Relaxed crystal structures

Mg2Ga4Ge (I4/mmm), relaxed in r2SCAN+rVV10:
{"group": "I4/mmm", "cell": {"a": 8.703, "c": 6.884}, "sites": [["Mg", "8h", 0.2023, 0.2023, 0], ["Ga", "16n", 0, 0.3014, 0.3154], ["Ge", "4e", 0, 0, 0.2067]]}

HoCoGa3Ge (I4mm), relaxed in r2SCAN+rVV10:
{"group": "I4mm", "cell": {"a": 4.126, "c": 23.72}, "sites": [["Ho", "2a", 0, 0, 0], ["Ho", "2a", 0, 0, 0.2955], ["Co", "2a", 0, 0, 0.1423], ["Co", "2a", 0, 0, 0.8633], ["Ga", "4b", 0, 0.5, 0.0901], ["Ga", "4b", 0, 0.5, 0.197], ["Ga", "4b", 0, 0.5, 0.4032], ["Ge", "2a", 0, 0, 0.4997], ["Ge", "2a", 0, 0, 0.7701]]}

HoCoGa3Ge (I4/mmm), relaxed in r2SCAN+rVV10:
{"group": "I4/mmm", "cell": {"a": 4.04, "c": 24.128}, "sites": [["Ho", "4e", 0, 0, 0.1511], ["Co", "2a", 0, 0, 0], ["Co", "2b", 0, 0, 0.5], ["Ga", "8g", 0, 0.5, 0.0582], ["Ga", "4d", 0, 0.5, 0.25], ["Ge", "4e", 0, 0, 0.3462]]}

Sr2Ga7Ge (P-4m2), relaxed in r2SCAN+rVV10:
{"group": "P-4m2", "cell": {"a": 4.477, "c": 10.427}, "sites": [["Sr", "2g", 0, 0.5, 0.2509], ["Ga", "1a", 0, 0, 0], ["Ga", "1b", 0.5, 0.5, 0], ["Ga", "1c", 0.5, 0.5, 0.5], ["Ga", "2g", 0, 0.5, 0.6295], ["Ga", "2g", 0, 0.5, 0.8687], ["Ge", "1d", 0, 0, 0.5]]}

Sr2Ga7Ge (P4mm), relaxed in r2SCAN+rVV10:
{"group": "P4mm", "cell": {"a": 4.48, "c": 10.413}, "sites": [["Sr", "1a", 0, 0, 0], ["Sr", "1b", 0.5, 0.5, 0.5034], ["Ga", "2c", 0.5, 0, 0.2514], ["Ga", "2c", 0.5, 0, 0.7531], ["Ge", "1a", 0, 0, 0.3848], ["Ga", "1a", 0, 0, 0.6254], ["Ga", "1b", 0.5, 0.5, 0.1248], ["Ga", "1b", 0.5, 0.5, 0.8839]]}

NaGa3Ge (I4mm), relaxed in r2SCAN+rVV10:
{"group": "I4mm", "cell": {"a": 4.351, "c": 10.554}, "sites": [["Na", "2a", 0, 0, 0], ["Ga", "2a", 0, 0, 0.3811], ["Ga", "4b", 0, 0.5, 0.2508], ["Ge", "2a", 0, 0, 0.6127]]}

NaGa2Ge2 (Imm2), relaxed in r2SCAN+rVV10:
{"group": "Imm2", "cell": {"a": 4.171, "b": 4.788, "c": 10.222}, "sites": [["Na", "2a", 0, 0, 0], ["Ga", "2a", 0, 0, 0.3777], ["Ge", "2a", 0, 0, 0.6188], ["Ga", "2b", 0, 0.5, 0.2631], ["Ge", "2b", 0, 0.5, 0.7356]]}

HoCoGa3Ge (I4mm), relaxed in PBEsol:
{"group": "I4mm", "cell": {"a": 4.118, "c": 23.669}, "sites": [["Ho", "2a", 0, 0, 0], ["Ho", "2a", 0, 0, 0.2956], ["Co", "2a", 0, 0, 0.1422], ["Co", "2a", 0, 0, 0.8635], ["Ga", "4b", 0, 0.5, 0.0891], ["Ga", "4b", 0, 0.5, 0.1967], ["Ga", "4b", 0, 0.5, 0.4044], ["Ge", "2a", 0, 0, 0.4987], ["Ge", "2a", 0, 0, 0.7702]]}
